Relaxed crystal structures

Mg2Cr2S5 (P-6m2), relaxed in r2SCAN+rVV10:
{"group": "P-6m2", "cell": {"a": 3.5, "c": 15.674}, "sites": [["Mg", "2g", 0, 0, 0.1049], ["Cr", "2h", "1/3", "2/3", 0.3075], ["S", "1e", "2/3", "1/3", 0], ["S", "2g", 0, 0, 0.3838], ["S", "2i", "2/3", "1/3", 0.2088]]}

Mg2Cr2S5 (C2/m), relaxed in r2SCAN+rVV10:
{"group": "C2/m", "cell": {"a": 12.214, "b": 3.537, "c": 8.669, "beta": 121.09}, "sites": [["Cr", "4i", 0.2056, 0, 0.8032], ["Mg", "4i", 0.4012, 0, 0.6122], ["S", "4i", 0.2064, 0, 0.2964], ["S", "4i", 0.3793, 0, 0.1037], ["S", "2c", 0, 0, 0.5]]}

Mg2Cr2S5 (Pmc21), relaxed in r2SCAN+rVV10:
{"group": "Pmc2_1", "cell": {"a": 7.196, "b": 25.2, "c": 7.246}, "sites": [["Cr", "2a", 0, 0, 0.0021], ["S", "4c", 0.2235, 0.0042, 0.2522], ["Mg", "2b", 0.5, 0.0504, 0.7521], ["Cr", "4c", 0.2498, 0.0999, 0.252], ["S", "2a", 0, 0.0955, 0.0286], ["S", "2a", 0, 0.0955, 0.4753], ["S", "2b", 0.5, 0.1042, 0.0292], ["S", "2b", 0.5, 0.1045, 0.4753], ["Mg", "2a", 0, 0.1496, 0.7514], ["Cr", "2b", 0.5, 0.1996, 0.0042], ["Cr", "2b", 0.5, 0.1997, 0.5], ["S", "4c", 0.276, 0.1951, 0.2518], ["S", "4c", 0.2792, 0.2031, 0.7535], ["Mg", "2a", 0, 0.2506, 0.2531], ["Cr", "4c", 0.2545, 0.297, 0.7536], ["S", "2b", 0.5, 0.2955, 0.9796], ["S", "2b", 0.5, 0.2962, 0.5275], ["S", "2a", 0, 0.3034, 0.9735], ["S", "2a", 0, 0.2979, 0.5371], ["Cr", "2a", 0, 0.3972, -0.0006], ["Mg", "2a", 0, 0.3944, 0.4903], ["Mg", "2b", 0.5, 0.3954, 0.0057], ["Mg", "2b", 0.5, 0.3938, 0.479], ["S", "4c", 0.2396, 0.3993, 0.2371], ["S", "4c", 0.2436, 0.3968, 0.7575], ["Mg", "4c", 0.2508, 0.4987, 0.2447], ["S", "2a", 0, 0.4967, -0.0063], ["S", "2b", 0.5, 0.5036, -0.0043]]}

Mg2Cr2S5 (C2/m), relaxed in r2SCAN+rVV10:
{"group": "C2/m", "cell": {"a": 12.459, "b": 7.194, "c": 29.462, "beta": 98.22}, "sites": [["Cr", "2a", 0, 0, 0], ["Mg", "4i", 0.6756, 0, 0.0252], ["S", "4i", 0.3535, 0, 0.0576], ["S", "4i", 0.8683, 0, 0.0528], ["S", "8j", 0.5933, 0.2753, 0.0526], ["Cr", "4i", 0.2009, 0, 0.1003], ["Cr", "8j", 0.9515, 0.2495, 0.1003], ["S", "4i", 0.0493, 0, 0.1436], ["S", "4i", 0.5342, 0, 0.1475], ["S", "8j", 0.8089, 0.2747, 0.1476], ["Mg", "4i", 0.7262, 0, 0.1743], ["Cr", "4i", 0.4018, 0, 0.1999], ["Mg", "4i", 0.0774, 0, 0.2276], ["S", "4i", 0.7537, 0, 0.2579], ["S", "4i", 0.2709, 0, 0.252], ["S", "8j", 0.9936, 0.2783, 0.2525], ["Cr", "4i", 0.6037, 0, 0.3002], ["Cr", "8j", 0.3507, 0.2524, 0.2996], ["S", "4i", 0.4489, 0, 0.3456], ["S", "4i", 0.9467, 0, 0.345], ["S", "8j", 0.2031, 0.2525, 0.3455], ["Mg", "4i", 0.8017, 0, 0.3993], ["Mg", "4i", 0.3041, 0, 0.4029], ["Mg", "8j", 0.0522, 0.253, 0.4013], ["S", "4i", 0.1451, 0, 0.4506], ["S", "4i", 0.6532, 0, 0.4476], ["S", "8j", 0.4039, 0.2596, 0.4504], ["Cr", "2c", 0, 0, 0.5], ["Mg", "4f", 0.25, 0.25, 0.5]]}

Mg2Cr2S5 (C2/m), relaxed in r2SCAN+rVV10:
{"group": "C2/m", "cell": {"a": 10.184, "b": 35.697, "c": 7.204, "beta": 90.21}, "sites": [["Cr", "2a", 0, 0, 0], ["Cr", "2c", 0, 0, 0.5], ["S", "4i", 0.2372, 0, 0.0255], ["S", "4i", 0.2369, 0, 0.4756], ["Mg", "4i", 0.3723, 0, 0.7506], ["Cr", "8j", 0.2495, 0.05, 0.2507], ["S", "8j", 0.0122, 0.0453, 0.2502], ["S", "8j", 0.4878, 0.0551, 0.2511], ["Cr", "4g", 0, 0.4005, 0], ["Cr", "4h", 0, 0.4001, 0.5], ["S", "8j", 0.2648, 0.0996, 0.026], ["S", "8j", 0.2635, 0.1, 0.4743], ["Mg", "8j", 0.1271, 0.1009, 0.7517], ["Cr", "8j", 0.2515, 0.15, 0.2485], ["S", "8j", 0.49, 0.1469, 0.2479], ["S", "8j", 0.0184, 0.1534, 0.2385], ["Cr", "4g", 0, 0.1987, 0], ["Mg", "4h", 0, 0.198, 0.5], ["Mg", "4g", 0, 0.3012, 0], ["Mg", "4h", 0, 0.3006, 0.5], ["S", "8j", 0.2412, 0.1983, 0.0066], ["S", "8j", 0.2549, 0.1986, 0.4903], ["Mg", "8j", 0.2489, 0.2502, 0.2515], ["S", "8j", -0.0012, 0.2492, 0.2398]]}

Mg2Cr2S5 (Cmc21), relaxed in r2SCAN+rVV10:
{"group": "Cmc2_1", "cell": {"a": 7.193, "b": 50.387, "c": 7.245}, "sites": [["Cr", "4a", 0, 0, 0.002], ["S", "8b", 0.2236, 0.0021, 0.2521], ["Mg", "4a", 0, 0.5252, 0.7524], ["Cr", "8b", 0.2498, 0.05, 0.2522], ["S", "4a", 0, 0.0478, 0.0288], ["S", "4a", 0, 0.0477, 0.4756], ["S", "4a", 0, 0.5521, 0.0295], ["S", "4a", 0, 0.5523, 0.4757], ["Mg", "4a", 0, 0.0748, 0.7515], ["Cr", "4a", 0, 0.5998, 0.0047], ["Cr", "4a", 0, 0.5999, 0.5005], ["S", "8b", 0.2757, 0.0976, 0.2524], ["S", "8b", 0.2789, 0.1016, 0.7541], ["Mg", "4a", 0, 0.1255, 0.2557], ["Cr", "8b", 0.2546, 0.1486, 0.7551], ["S", "4a", 0, 0.6477, 0.9811], ["S", "4a", 0, 0.6481, 0.529], ["S", "4a", 0, 0.152, 0.9751], ["S", "4a", 0, 0.1494, 0.5387], ["Cr", "4a", 0, 0.1987, 0.001], ["Mg", "4a", 0, 0.1979, 0.4938], ["Mg", "4a", 0, 0.6978, 0.0085], ["Mg", "4a", 0, 0.6967, 0.4801], ["S", "8b", 0.2398, 0.1994, 0.2394], ["S", "8b", 0.2455, 0.1984, 0.7596], ["Mg", "8b", 0.2474, 0.2493, 0.248], ["S", "4a", 0, 0.2498, 0.996], ["S", "4a", 0, 0.2497, 0.5005]]}

Mg2Cr2S5 (Pmm2), relaxed in r2SCAN+rVV10:
{"group": "Pmm2", "cell": {"a": 7.23, "b": 7.196, "c": 25.311}, "sites": [["Cr", "2e", 0.25, 0, 0], ["S", "2g", 0, 0.2244, 0.0048], ["S", "2h", 0.5, 0.2232, 0.9962], ["Mg", "1d", 0.5, 0.5, 0.0499], ["Mg", "1b", 0, 0.5, 0.9496], ["Cr", "2g", 0, 0.2497, 0.0996], ["Cr", "2h", 0.5, 0.25, 0.9006], ["S", "2e", 0.2229, 0, 0.0955], ["S", "2e", 0.2755, 0, 0.9052], ["S", "2f", 0.2238, 0.5, 0.1046], ["S", "2f", 0.2769, 0.5, 0.8963], ["Mg", "1c", 0.5, 0, 0.1486], ["Mg", "1a", 0, 0, 0.8498], ["Cr", "2f", 0.2476, 0.5, 0.1991], ["Cr", "2f", 0.2518, 0.5, 0.801], ["S", "2g", 0, 0.2759, 0.1949], ["S", "2h", 0.5, 0.276, 0.8063], ["S", "2h", 0.5, 0.2781, 0.2027], ["S", "2g", 0, 0.2801, 0.7975], ["Mg", "1a", 0, 0, 0.2498], ["Mg", "1c", 0.5, 0, 0.7511], ["Cr", "2h", 0.5, 0.2542, 0.2961], ["Cr", "2g", 0, 0.2546, 0.704], ["S", "2f", 0.2739, 0.5, 0.2957], ["S", "2f", 0.2273, 0.5, 0.7056], ["S", "2e", 0.2801, 0, 0.3013], ["S", "2e", 0.2171, 0, 0.7028], ["Cr", "2e", 0.2478, 0, 0.395], ["Mg", "2e", 0.2575, 0, 0.6071], ["Mg", "2f", 0.2345, 0.5, 0.3933], ["Mg", "2f", 0.2601, 0.5, 0.6068], ["S", "2g", 0, 0.2282, 0.3955], ["S", "2h", 0.5, 0.2494, 0.5974], ["S", "2h", 0.5, 0.2338, 0.3935], ["S", "2g", 0, 0.2526, 0.6011], ["Mg", "2g", 0, 0.2499, 0.4987], ["Mg", "2h", 0.5, 0.2525, 0.5008], ["S", "2e", 0.2515, 0, 0.4918], ["S", "2f", 0.249, 0.5, 0.4923]]}

Mg2Cr2S5 (P2/m), relaxed in r2SCAN+rVV10:
{"group": "P2/m", "cell": {"a": 7.246, "b": 7.195, "c": 25.485, "beta": 98.38}, "sites": [["Cr", "1a", 0, 0, 0], ["Cr", "1d", 0.5, 0, 0], ["S", "4o", 0.2523, 0.2235, 0.0042], ["Mg", "2n", 0.7764, 0.5, 0.0504], ["Cr", "4o", 0.3015, 0.2498, 0.0998], ["S", "2m", 0.0758, 0, 0.0955], ["S", "2m", 0.5225, 0, 0.0954], ["S", "2n", 0.081, 0.5, 0.1041], ["S", "2n", 0.5273, 0.5, 0.1045], ["Mg", "2m", 0.8264, 0, 0.1495], ["Cr", "2n", 0.1052, 0.5, 0.1995], ["Cr", "2n", 0.601, 0.5, 0.1996], ["S", "4o", 0.3505, 0.276, 0.195], ["S", "4o", 0.8563, 0.2792, 0.203], ["Mg", "2m", 0.3806, 0, 0.2505], ["Cr", "4o", 0.9048, 0.2546, 0.2968], ["S", "2n", 0.1303, 0.5, 0.2954], ["S", "2n", 0.678, 0.5, 0.2962], ["S", "2m", 0.1283, 0, 0.3034], ["S", "2m", 0.6885, 0, 0.2979], ["Cr", "2m", 0.2004, 0, 0.3972], ["Mg", "2m", 0.6912, 0, 0.3944], ["Mg", "2n", 0.2079, 0.5, 0.3954], ["Mg", "2n", 0.6785, 0.5, 0.3938], ["S", "4o", 0.4408, 0.239, 0.4004], ["S", "4o", 0.9593, 0.2441, 0.3961], ["Mg", "2l", 0.5, 0.2483, 0.5], ["Mg", "2k", 0, 0.2533, 0.5], ["S", "2m", 0.2416, 0, 0.4968], ["S", "2n", 0.2493, 0.5, 0.5037]]}

Mg2Cr2S5 (C2/m), relaxed in r2SCAN+rVV10:
{"group": "C2/m", "cell": {"a": 12.163, "b": 3.539, "c": 30.313, "beta": 100.7}, "sites": [["Mg", "2a", 0, 0, 0], ["Mg", "2d", 0, 0.5, 0.5], ["Mg", "4i", 0.0006, 0, 0.6078], ["Mg", "4i", 0.002, 0, 0.8031], ["Mg", "4i", 0.2512, 0, 0.5528], ["Cr", "4i", 0.2452, 0, 0.1479], ["Cr", "4i", 0.2437, 0, 0.3444], ["Cr", "4i", 0.2473, 0, 0.951], ["Cr", "4i", 0.2491, 0, 0.7542], ["S", "4i", 0.1232, 0, 0.4741], ["S", "4i", 0.1437, 0, 0.0722], ["S", "4i", 0.1426, 0, 0.2693], ["S", "4i", 0.1459, 0, 0.8753], ["S", "4i", 0.1479, 0, 0.6789], ["S", "4i", 0.3657, 0, 0.2206], ["S", "4i", 0.3675, 0, 0.0238], ["S", "4i", 0.3708, 0, 0.6303], ["S", "4i", 0.3722, 0, 0.4189], ["S", "4i", 0.3699, 0, 0.827]]}

MgCr2S4 (C2/m), relaxed in r2SCAN+rVV10:
{"group": "C2/m", "cell": {"a": 12.156, "b": 3.505, "c": 5.988, "beta": 100.98}, "sites": [["Mg", "2a", 0, 0, 0], ["Cr", "4i", 0.247, 0, 0.7507], ["S", "4i", 0.1439, 0, 0.3675], ["S", "4i", 0.3678, 0, 0.1205]]}

Mg2Cr2S5 (C2/m), relaxed in r2SCAN+rVV10:
{"group": "C2/m", "cell": {"a": 12.147, "b": 3.539, "c": 60.755, "beta": 100.69}, "sites": [["Mg", "2a", 0, 0, 0], ["Mg", "2c", 0, 0, 0.5], ["Mg", "4i", 0.998, 0, 0.0982], ["Mg", "4i", 0.996, 0, 0.1965], ["Mg", "4i", 0.9945, 0, 0.2953], ["Mg", "4i", 0.9959, 0, 0.3933], ["Mg", "4i", 0.7449, 0, 0.4206], ["Mg", "4i", 0.4975, 0, 0.4472], ["Mg", "4i", 0.2478, 0, 0.4734], ["Cr", "4i", 0.7527, 0, 0.0245], ["Cr", "4i", 0.2454, 0, 0.0738], ["Cr", "4i", 0.7507, 0, 0.1227], ["Cr", "4i", 0.2434, 0, 0.172], ["Cr", "4i", 0.7487, 0, 0.221], ["Cr", "4i", 0.2417, 0, 0.2701], ["Cr", "4i", 0.7476, 0, 0.3204], ["Cr", "4i", 0.2403, 0, 0.3694], ["S", "4i", 0.3675, 0, 0.0119], ["S", "4i", 0.1436, 0, 0.036], ["S", "4i", 0.8544, 0, 0.0622], ["S", "4i", 0.6305, 0, 0.0864], ["S", "4i", 0.3656, 0, 0.1101], ["S", "4i", 0.1416, 0, 0.1343], ["S", "4i", 0.8525, 0, 0.1605], ["S", "4i", 0.6286, 0, 0.1846], ["S", "4i", 0.3635, 0, 0.2084], ["S", "4i", 0.1391, 0, 0.2325], ["S", "4i", 0.8513, 0, 0.2588], ["S", "4i", 0.629, 0, 0.2837], ["S", "4i", 0.36, 0, 0.3068], ["S", "4i", 0.1386, 0, 0.3318], ["S", "4i", 0.8493, 0, 0.3578], ["S", "4i", 0.6255, 0, 0.3819], ["S", "4i", 0.3686, 0, 0.4067], ["S", "4i", 0.1196, 0, 0.434], ["S", "4i", 0.8723, 0, 0.4601], ["S", "4i", 0.6243, 0, 0.487]]}
